Relaxed crystal structures

KLiCdO2 (C2/m), relaxed in r2SCAN:
{"group": "C2/m", "cell": {"a": 11.587, "b": 3.469, "c": 8.605, "beta": 122.28}, "sites": [["K", "4i", 0.1502, 0, 0.1402], ["Li", "4i", 0.3392, 0, 0.5566], ["Cd", "4i", 0.0586, 0, 0.6978], ["O", "4i", 0.1711, 0, 0.5615], ["O", "4i", 0.473, 0, 0.1788]]}

K2CdO2 (I4/mmm), relaxed in r2SCAN:
{"group": "I4/mmm", "cell": {"a": 3.874, "c": 14.115}, "sites": [["Cd", "2a", 0, 0, 0], ["O", "4e", 0, 0, 0.1387], ["K", "4e", 0, 0, 0.3273]]}

K4MgCdO4 (I222), relaxed in r2SCAN:
{"group": "I222", "cell": {"a": 6.098, "b": 10.352, "c": 5.722}, "sites": [["Cd", "2a", 0, 0, 0], ["Mg", "2c", 0, 0, 0.5], ["O", "8k", 0.1915, 0.0973, 0.2783], ["K", "8k", 0.1203, 0.3461, 0.2417]]}

K4CdBeO4 (I222), relaxed in r2SCAN:
{"group": "I222", "cell": {"a": 5.777, "b": 10.284, "c": 5.552}, "sites": [["Cd", "2a", 0, 0, 0], ["Be", "2c", 0, 0, 0.5], ["O", "8k", 0.1693, 0.092, 0.3104], ["K", "8k", 0.1333, 0.3457, 0.2307]]}

K2CdThO4 (P2/m), relaxed in r2SCAN:
{"group": "P2/m", "cell": {"a": 5.976, "b": 3.614, "c": 6.598, "beta": 108.92}, "sites": [["Cd", "1a", 0, 0, 0], ["Th", "1e", 0.5, 0.5, 0], ["K", "1f", 0, 0.5, 0.5], ["K", "1g", 0.5, 0, 0.5], ["O", "2m", 0.2856, 0, 0.8003], ["O", "2n", 0.7608, 0.5, 0.8084]]}

K4MgCdO4 (C2), relaxed in r2SCAN:
{"group": "C2", "cell": {"a": 11.564, "b": 6.08, "c": 5.787, "beta": 116.79}, "sites": [["Mg", "2a", 0, 0.774, 0], ["Cd", "2b", 0, 0.7355, 0.5], ["O", "4c", 0.9013, 0.5715, 0.6974], ["O", "4c", 0.0941, 0.9525, 0.851], ["K", "4c", 0.1565, 0.3749, 0.9509], ["K", "4c", 0.1509, 0.1437, 0.4381]]}

Rb4MgCdO4 (I222), relaxed in r2SCAN:
{"group": "I222", "cell": {"a": 6.331, "b": 10.922, "c": 5.802}, "sites": [["Cd", "2a", 0, 0, 0], ["Mg", "2c", 0, 0, 0.5], ["O", "8k", 0.1813, 0.0938, 0.2773], ["Rb", "8k", 0.1286, 0.3455, 0.2451]]}

Na2CdSiO4 (I-4), relaxed in PBEsol:
{"group": "I-4", "cell": {"a": 5.037, "c": 8.641}, "sites": [["Si", "2a", 0, 0, 0], ["Cd", "2c", 0, 0.5, 0.25], ["Na", "2b", 0, 0, 0.5], ["Na", "2d", 0, 0.5, 0.75], ["O", "8g", 0.1849, 0.2006, 0.1058]]}

Rb2CdHfO4 (P2/m), relaxed in r2SCAN:
{"group": "P2/m", "cell": {"a": 5.973, "b": 3.305, "c": 6.756, "beta": 108.32}, "sites": [["Cd", "1a", 0, 0, 0], ["Hf", "1e", 0.5, 0.5, 0], ["Rb", "1f", 0, 0.5, 0.5], ["Rb", "1g", 0.5, 0, 0.5], ["O", "2m", 0.3092, 0, 0.8203], ["O", "2n", 0.7424, 0.5, 0.832]]}
